Relaxed surfaces of MgCo2O4 (Fd-3m)

Miller indices refer to the conventional cell with roughly a = 8.1 Å. A slab's termination, or an adsorbate's site, needn't be the most stable one. Unless it was free, the lattice is the bulk crystal's, which may come from another functional.

A (210) slab (24 Co, 12 Mg and 48 O atoms), relaxed in r2SCAN with the first 34 atoms held:
84
Lattice="8.0814 0 0 -4.0407 9.0352 0 0 0 25.3652" pbc="T T F"
O 3.927 3.563 10.774
Co 2.02 3.614 10.926
Co 0 8.132 10.926
O 1.907 8.284 10.876
O -1.907 7.98 10.977
O 0.113 3.665 11.078
Mg 3.031 6.776 11.378
O 4.154 0.853 11.678
Co 6.061 0.904 11.83
Co 0 5.421 11.83
O -1.907 5.573 11.779
O 1.907 5.269 11.881
O -0.113 0.954 11.982
Mg 5.051 4.066 12.282
O -0.113 7.177 12.581
Co 0 2.711 12.733
O 1.907 2.863 12.683
Co -2.02 7.228 12.733
O 6.174 2.558 12.784
O 4.154 7.279 12.885
Mg 3.031 1.355 13.185
O 0.113 4.467 13.485
Co 0 0 13.637
O 6.174 0.152 13.586
Co 2.02 4.518 13.637
O -2.134 8.883 13.688
O 3.927 4.568 13.789
Mg 1.01 7.68 14.089
O -0.113 1.756 14.388
Co 6.061 1.807 14.54
Co 4.041 6.325 14.54
O -2.134 6.477 14.49
O 2.134 6.172 14.591
O 4.154 1.858 14.693
O -0.403 6.452 7.092
O 2.26 1.112 7.389
O 4.189 5.514 7.51
Co -2 5.747 7.478
Mg -0.853 8.398 7.689
O 0.418 3.091 8.075
Co 2.042 2.554 8.239
O 2.122 7.357 8.305
O 3.953 2.806 8.41
Mg 0.935 5.8 8.407
O -2.284 7.24 8.415
Co 3.939 7.199 8.367
O -2.104 4.723 9.023
Co 4.052 4.499 9.098
O 3.813 8.908 9.056
O 2.2 4.391 9.179
Co 2.015 8.957 9.191
O 4.15 0.044 9.268
Mg -0.95 3.147 9.451
O 4.17 6.241 9.921
Co 4.056 1.823 9.998
O 2.138 1.971 9.981
O 5.962 1.671 10.066
Co -2.021 6.344 10.062
O -0.107 6.361 10.16
Mg 0.991 0.431 10.407
Mg -1.025 4.964 14.937
O 4.166 8.084 15.313
O 2.11 3.762 15.418
O 5.931 3.451 15.498
Co 4.017 3.605 15.462
Co -2.007 8.149 15.477
O -0.104 8.235 15.605
Mg 1.028 2.185 15.947
O 3.913 5.369 16.229
O 2.193 0.748 16.324
Co 3.988 0.953 16.299
O 5.914 1.034 16.3
Co 2.019 5.474 16.338
O 0.155 5.527 16.427
Mg 2.953 8.557 16.718
O 4.153 2.662 17.088
Co 0.01 7.207 17.141
Co 6.036 2.694 17.184
O -1.832 7.289 17.158
O 1.895 7.074 17.264
O -0.178 2.421 17.493
Mg 5.276 5.72 17.527
Co -0.028 4.201 17.585
O -1.749 4.26 18.123

A (210) slab (24 Co, 12 Mg and 48 O atoms), relaxed in r2SCAN with the first 34 atoms held:
84
Lattice="8.0814 0 0 -4.0407 9.0352 0 0 0 25.3652" pbc="T T F"
O 3.927 3.563 10.774
Co 2.02 3.614 10.926
Co 0 8.132 10.926
O 1.907 8.284 10.876
O -1.907 7.98 10.977
O 0.113 3.665 11.078
Mg 3.031 6.776 11.378
O 4.154 0.853 11.678
Co 6.061 0.904 11.83
Co 0 5.421 11.83
O -1.907 5.573 11.779
O 1.907 5.269 11.881
O -0.113 0.954 11.982
Mg 5.051 4.066 12.282
O -0.113 7.177 12.581
Co 0 2.711 12.733
O 1.907 2.863 12.683
Co -2.02 7.228 12.733
O 6.174 2.558 12.784
O 4.154 7.279 12.885
Mg 3.031 1.355 13.185
O 0.113 4.467 13.485
Co 0 0 13.637
O 6.174 0.152 13.586
Co 2.02 4.518 13.637
O -2.134 8.883 13.688
O 3.927 4.568 13.789
Mg 1.01 7.68 14.089
O -0.113 1.756 14.388
Co 6.061 1.807 14.54
Co 4.041 6.325 14.54
O -2.134 6.477 14.49
O 2.134 6.172 14.591
O 4.154 1.858 14.693
O -0.403 6.454 7.094
O 2.257 1.114 7.386
O 4.194 5.516 7.513
Co -1.999 5.75 7.478
Mg -0.858 8.406 7.687
O 0.413 3.096 8.071
Co 2.043 2.561 8.237
O 2.121 7.353 8.309
O 3.955 2.803 8.409
Mg 0.933 5.792 8.407
O -2.285 7.242 8.414
Co 3.937 7.2 8.369
O -2.101 4.725 9.022
Co 4.054 4.499 9.099
O 3.81 8.905 9.059
O 2.201 4.39 9.179
Co 2.014 8.955 9.192
O 4.15 0.043 9.268
Mg -0.95 3.146 9.446
O 4.171 6.242 9.922
Co 4.056 1.823 9.997
O 2.139 1.972 9.979
O 5.963 1.669 10.067
Co -2.021 6.345 10.061
O -0.107 6.361 10.161
Mg 0.994 0.434 10.405
Mg -1.03 4.961 14.937
O 4.162 8.081 15.316
O 2.12 3.754 15.402
O 5.935 3.449 15.511
Co 4.02 3.602 15.457
Co -2.009 8.147 15.48
O -0.1 8.227 15.61
Mg 1.023 2.206 15.961
O 3.912 5.364 16.221
O 2.184 0.748 16.325
Co 3.98 0.95 16.298
O 5.917 1.034 16.312
Co 2.027 5.437 16.343
O 0.154 5.47 16.449
Mg 2.888 8.498 16.679
O 4.133 2.656 17.086
O -1.835 7.273 17.15
Co 6.013 2.699 17.199
Co 0.003 7.159 17.15
O 1.884 7.014 17.315
O -0.195 2.546 17.46
Mg 5.233 5.736 17.548
Co -0.082 4.311 17.751
O -1.84 4.261 18.177
